Relaxed structures: amorphous Fe68Co19Ta13

A learned potential made each cell by melting and quenching, and DFT then relaxed it at 0 K.

A cell of the glass, with its volume free (19 Co, 68 Fe and 13 Ta atoms), relaxed in r2SCAN:
100
Lattice="10.7823 0 0 0 10.7823 0 0 0 10.7823" pbc="T T T"
Fe 7.341 2.709 0.004
Ta 8.196 5.429 0.11
Fe 7.258 8.039 0.243
Fe 9.477 0.969 0.447
Fe 5.161 6.483 0.524
Fe 3.276 2.272 0.679
Fe 3.072 8.449 0.748
Ta 7.017 10.723 0.822
Co 10.173 3.401 0.99
Fe 2.765 5.648 0.98
Fe 0.097 5.599 1.268
Fe 4.335 0.072 1.5
Fe 5.535 2.113 1.55
Fe 9.557 9.547 1.455
Fe 6.458 4.338 1.591
Fe 5.383 8.624 1.82
Ta 1.632 0.089 1.899
Fe 1.613 3.23 1.966
Fe 0.977 7.929 2.007
Fe 9.005 7.212 2.09
Fe 8.197 2.648 2.162
Co 10.365 1.49 2.483
Co 6.504 6.51 2.514
Fe 8.773 4.932 2.674
Ta 4.247 4.29 2.784
Fe 3.87 6.904 2.847
Co 7.507 8.793 2.811
Fe 8.279 0.331 3.04
Fe 3.32 9.28 3.084
Fe 1.803 5.544 3.171
Co 3.654 1.627 3.352
Fe 10.734 3.897 3.53
Fe 10.087 8.877 3.676
Ta 5.753 10.562 3.669
Fe 6.313 2.227 3.771
Fe 10.406 6.44 3.87
Fe 1.216 1.601 4.05
Fe 6.914 4.425 4.053
Fe 8.88 2.498 4.43
Fe 5.435 8.183 4.399
Co 2.36 3.554 4.526
Fe 7.96 6.762 4.494
Fe 1.482 10.172 4.55
Ta 1.95 7.728 4.715
Fe 9.845 0.258 4.796
Co 5.405 5.997 4.842
Fe 8.026 9.175 5.068
Fe 4.645 3.503 5.321
Fe 3.239 5.63 5.289
Co 3.777 9.96 5.323
Co 7.551 0.699 5.425
Fe 9.142 4.63 5.45
Fe 0.873 5.244 5.497
Co 5.144 1.186 5.723
Fe 0.248 2.801 5.806
Fe 10.472 8.703 6.011
Fe 7.028 2.956 6.1
Ta 2.7 1.474 6.24
Fe 6.06 9.735 6.345
Fe 6.879 5.238 6.458
Co 9.567 6.607 6.602
Fe 6.65 7.524 6.588
Fe 0.319 0.273 6.685
Fe 4.009 7.765 6.658
Fe 2.042 9.294 6.809
Co 9.101 2.102 7.038
Co 2.506 3.979 7.196
Fe 8.743 10.227 7.291
Fe 4.613 5.359 7.358
Fe 0.009 4.41 7.518
Fe 6.616 1.045 7.573
Co 4.859 2.805 7.591
Ta 1.645 6.587 7.587
Fe 8.502 4.867 8.038
Ta 4.267 10.451 7.971
Fe 0.885 2.307 8.099
Fe 0.065 8.737 8.424
Fe 1.713 0.097 8.551
Co 6.9 3.261 8.573
Ta 8.277 7.508 8.584
Fe 5.302 7.82 8.723
Co 10.247 0.518 8.922
Fe 6.767 9.758 8.891
Fe 3.146 2.11 8.981
Fe 6.345 5.691 9.061
Fe 2.741 8.626 9.052
Fe 10.339 5.926 9.24
Co 7.988 1.016 9.324
Fe 3.554 6.22 9.427
Ta 9.587 3.051 9.454
Fe 5.344 1.25 9.902
Ta 1.611 4.283 9.866
Co 8.93 9.66 9.919
Ta 4.823 3.98 10.274
Fe 1.375 7.078 10.314
Fe 3.036 0.029 10.39
Co 4.972 9.382 10.403
Fe 1.029 1.63 10.567
Fe 0.761 9.624 10.592
Fe 9.878 7.668 10.738

A cell of the glass, with its volume free (19 Co, 68 Fe and 13 Ta atoms), relaxed in r2SCAN:
100
Lattice="10.783 0 0 0 10.783 0 0 0 10.783" pbc="T T T"
Co 0.128 5.156 0.393
Co 6.947 10.032 0.394
Fe 1.236 2.947 0.45
Fe 8.412 5.476 0.506
Fe 2.556 0.535 0.59
Fe 5.88 1.572 0.749
Fe 9.962 7.403 0.728
Ta 10.704 0.848 0.9
Ta 5.198 4.11 1.049
Co 2.564 4.631 1.051
Co 9.634 3.28 1.315
Co 3.884 6.454 1.286
Fe 3.106 8.759 1.308
Fe 0.743 9.165 1.278
Fe 9.05 9.687 1.385
Fe 5.495 8.318 1.529
Fe 8.107 1.307 1.789
Co 3.53 2.273 1.75
Fe 1.275 6.717 1.939
Fe 4.582 10.765 1.994
Fe 7.848 7.711 2.152
Fe 6.308 5.957 2.329
Co 0.79 4.324 2.598
Fe 9.737 5.77 2.587
Fe 1.362 2.153 2.773
Fe 6.774 10.104 2.805
Fe 1.937 10.57 2.934
Ta 7.806 3.861 2.972
Fe 5.759 2.201 3.129
Fe 3.766 4.174 3.242
Fe 10.06 8.286 3.169
Fe 10.164 0.004 3.341
Fe 9.832 2.3 3.417
Fe 4.203 6.867 3.52
Fe 1.856 8.311 3.563
Fe 4.177 9.205 3.777
Co 7.783 1.179 3.978
Fe 3.463 1.337 3.95
Fe 2.005 5.671 4.032
Fe 6.449 7.912 4.244
Co 8.34 6.103 4.376
Fe 6.135 4.935 4.509
Co 8.322 9.911 4.677
Fe 0.162 6.843 4.836
Ta 10.507 4.195 4.869
Fe 1.167 1.157 5.007
Ta 5.497 0.165 5.087
Fe 2.292 3.426 5.125
Fe 4.658 2.996 5.231
Fe 0.265 9.516 5.209
Fe 6.943 2.531 5.509
Fe 8.965 7.958 5.607
Fe 2.44 7.534 5.695
Fe 2.793 9.917 5.722
Ta 3.998 5.517 5.769
Ta 9.576 1.539 5.862
Co 8.183 4.333 5.986
Fe 4.758 8.165 6.15
Fe 3.206 1.375 6.391
Co 6.837 6.574 6.435
Fe 6.968 9.076 6.519
Fe 1.229 5.274 6.65
Fe 9.583 6.045 6.775
Fe 6.026 4.258 6.918
Co 7.353 0.636 6.952
Fe 9.337 9.91 6.997
Fe 1.23 2.583 7.19
Fe 5.274 1.978 7.399
Ta 0.532 8.028 7.41
Fe 0.944 10.73 7.352
Fe 9.995 3.831 7.516
Co 5.11 10.328 7.546
Co 3.5 3.833 7.572
Fe 2.76 6.452 7.944
Co 8.516 7.866 8.014
Fe 3.274 8.789 8.015
Fe 7.773 2.716 8.058
Fe 5.121 6.049 8.172
Fe 9.677 1.148 8.317
Co 2.988 0.459 8.483
Ta 7.721 5.38 8.68
Fe 6.044 8.099 8.666
Fe 7.514 10.001 8.838
Fe 1.405 4.382 9.146
Fe 10.051 6.305 9.241
Co 6.296 1.222 9.292
Fe 5.663 3.728 9.255
Fe 0.971 1.493 9.367
Ta 10.089 9.428 9.636
Ta 3.508 2.512 9.833
Fe 9.828 3.366 9.79
Fe 1.826 9.643 9.84
Fe 3.707 5.216 9.857
Co 4.071 7.658 9.975
Ta 4.634 10.131 10.127
Ta 1.598 7.154 10.166
Fe 8.478 1.089 10.287
Fe 7.906 7.826 10.345
Fe 6.047 6.247 10.614
Fe 7.496 3.295 10.78

A cell of the glass, with its volume free (19 Co, 68 Fe and 13 Ta atoms), relaxed in r2SCAN:
100
Lattice="10.7871 0 0 0 10.7871 0 0 0 10.7871" pbc="T T T"
Fe 8.457 9.791 0.04
Fe 7.691 1.835 0.215
Ta 9.504 4.655 0.443
Fe 4.164 8.48 0.537
Fe 9.937 1.632 0.582
Fe 9.622 7.627 0.811
Co 3.876 0.27 0.92
Fe 1.088 3.229 0.979
Fe 0.783 5.972 1.238
Ta 6.139 10.424 1.155
Fe 1.541 0.939 1.328
Fe 6.738 7.884 1.291
Fe 7.267 5.625 1.447
Fe 3.602 2.469 1.523
Fe 5.606 3.854 1.528
Fe 2.911 4.706 1.937
Co 4.967 6.21 1.888
Fe 2.337 9.523 1.865
Fe 10.256 10.202 1.873
Fe 8.249 3.248 2.208
Fe 8.22 0.637 2.304
Fe 2.699 7.101 2.425
Co 6.092 1.828 2.592
Fe 8.335 8.848 2.74
Fe 4.767 8.648 2.844
Fe 0.465 4.484 3.025
Ta 9.087 6.072 3.037
Ta 0.388 8.15 3.08
Ta 10.354 1.859 3.167
Ta 3.789 0.583 3.423
Fe 2.042 2.54 3.393
Co 4.295 3.457 3.615
Co 1.046 10.716 3.573
Fe 6.725 7.204 3.843
Ta 6.62 4.415 3.943
Co 4.42 6.236 4.162
Ta 6.523 10.368 4.193
Co 2.853 9.126 4.271
Fe 9.329 10.27 4.328
Fe 2.538 4.849 4.433
Fe 7.959 1.829 4.53
Fe 9.264 3.832 4.564
Fe 9.442 7.805 4.93
Fe 5.547 1.99 5.01
Co 0.122 5.708 4.997
Fe 1.923 7.151 5.065
Fe 0.715 3.235 5.287
Fe 4.978 8.524 5.325
Co 0.695 9.324 5.5
Fe 1.918 0.519 5.645
Fe 3.123 2.518 5.702
Fe 8.424 5.728 5.662
Co 4.25 0.042 5.803
Fe 10.317 0.927 5.889
Fe 7.395 8.599 5.864
Co 6.182 6.082 6.003
Fe 4.613 4.32 6.094
Fe 6.979 3.465 6.335
Fe 3.837 6.795 6.528
Co 7.594 0.596 6.568
Co 9.541 9.549 6.746
Fe 9.227 2.874 6.823
Fe 2.026 4.896 6.777
Fe 0.202 7.388 6.818
Fe 2.753 9.037 6.918
Co 10.485 4.882 7.238
Fe 0.931 2.379 7.446
Fe 8.7 7.242 7.455
Co 5.426 9.581 7.486
Ta 5.26 1.651 7.567
Fe 2.874 0.712 7.867
Fe 6.157 7.244 7.959
Fe 0.827 10.143 7.968
Fe 3.278 3.235 8.112
Fe 7.765 9.276 8.246
Ta 8.036 4.986 8.276
Fe 5.583 4.161 8.418
Fe 1.767 6.91 8.426
Co 3.815 5.616 8.484
Fe 7.471 2.503 8.615
Ta 9.383 0.654 8.652
Fe 3.883 8.066 8.963
Fe 9.97 8.599 9.066
Fe 9.895 3.283 9.21
Fe 6.811 0.296 9.276
Fe 10.309 6.196 9.339
Ta 1.465 4.463 9.498
Fe 4.532 10.513 9.51
Fe 0.88 1.563 9.644
Fe 7.995 7.111 9.941
Fe 6.153 8.732 9.879
Co 2.323 10.276 10.004
Fe 3.098 1.92 10.052
Fe 5.605 6.268 10.257
Fe 5.431 2.042 10.392
Fe 7.029 4.137 10.45
Co 4.173 4.154 10.476
Co 0.068 10.217 10.495
Ta 1.379 8.042 10.716
Fe 3.156 6.282 10.758

A cell of the glass, with its volume free (19 Co, 68 Fe and 13 Ta atoms), relaxed in r2SCAN:
100
Lattice="10.785 0 0 0 10.785 0 0 0 10.785" pbc="T T T"
Co 10.372 7.163 0.035
Co 7.569 3.727 0.097
Fe 2.404 0.512 0.34
Fe 1.933 8.784 0.371
Fe 3.717 6.911 0.616
Fe 10.741 0.773 0.755
Fe 5.455 4.856 0.811
Fe 3.607 2.859 0.947
Fe 8.404 1.567 1.101
Fe 5.997 2.138 1.074
Fe 7.777 5.977 1.155
Fe 4.119 9.589 1.212
Fe 9.866 4.846 1.39
Fe 1.389 3.889 1.534
Ta 1.413 6.446 1.523
Fe 8.077 8.43 1.551
Ta 10.588 9.134 1.686
Co 6.381 10.425 1.658
Co 1.673 1.619 2.223
Ta 5.643 7.658 2.178
Fe 4.068 1.064 2.375
Fe 7.487 3.423 2.418
Fe 3.749 5.326 2.483
Fe 9.815 6.878 2.576
Fe 2.092 10.035 2.678
Fe 8.689 10.712 2.677
Ta 10.24 2.691 2.863
Fe 3.187 7.89 2.851
Fe 5.001 3.261 2.998
Fe 6.192 5.267 3.237
Fe 6.465 1.205 3.353
Co 0.039 0.253 3.535
Fe 8.743 4.915 3.607
Fe 7.683 7.1 3.66
Fe 0.412 5.107 3.762
Ta 2.507 3.305 3.916
Fe 0.838 7.776 3.923
Fe 7.028 9.369 3.921
Ta 4.583 9.975 3.958
Fe 9.404 8.742 4.147
Co 8.613 1.751 4.4
Fe 2.567 6.092 4.375
Co 2.42 0.755 4.483
Fe 5.009 7.112 4.711
Fe 4.606 1.831 4.951
Co 6.738 3.049 4.953
Fe 2.853 8.523 5.219
Fe 4.741 4.463 5.265
Co 9.669 6.568 5.305
Fe 7.192 5.596 5.351
Fe 0.688 9.827 5.392
Co 8.998 10.528 5.474
Fe 6.627 0.258 5.651
Ta 0.4 1.744 5.709
Ta 9.274 3.971 5.93
Fe 1.062 4.5 6.017
Fe 7.553 8.13 6.016
Co 5.401 9.054 6.231
Fe 1.15 7.095 6.346
Fe 2.894 2.724 6.545
Ta 3.291 0.055 6.668
Fe 3.151 5.784 6.659
Fe 5.592 6.327 6.94
Fe 8.467 1.678 6.97
Fe 9.859 8.298 6.998
Fe 6.748 4.057 7.088
Co 10.347 0.01 7.427
Fe 8.171 6.182 7.434
Ta 5.74 1.783 7.501
Fe 3.659 8.121 7.499
Co 1.419 9.228 7.48
Fe 4.432 4.155 7.855
Fe 10.541 5.719 7.851
Ta 7.819 10.124 7.915
Fe 10.47 3.207 8.218
Fe 1.964 4.157 8.294
Fe 5.183 10.266 8.324
Fe 1.321 1.083 8.363
Co 6.217 7.966 8.352
Co 8.149 3.228 8.712
Fe 3.416 1.987 8.973
Co 4.323 6.123 9.051
Fe 6.662 5.391 9.193
Ta 1.813 7.134 9.155
Fe 2.752 10.072 9.164
Co 9.617 1.139 9.339
Ta 8.459 7.714 9.492
Fe 10.778 9.45 9.457
Fe 5.458 3.175 9.75
Co 9.071 5.218 9.725
Fe 7.149 1.137 9.779
Fe 4.28 8.498 9.809
Fe 0.548 4.984 10.16
Fe 1.361 2.586 10.285
Fe 6.492 9.47 10.345
Fe 4.778 0.638 10.436
Fe 2.986 4.792 10.493
Fe 6.101 7.157 10.626
Co 9.876 3.045 10.737
Fe 8.754 10.189 10.762
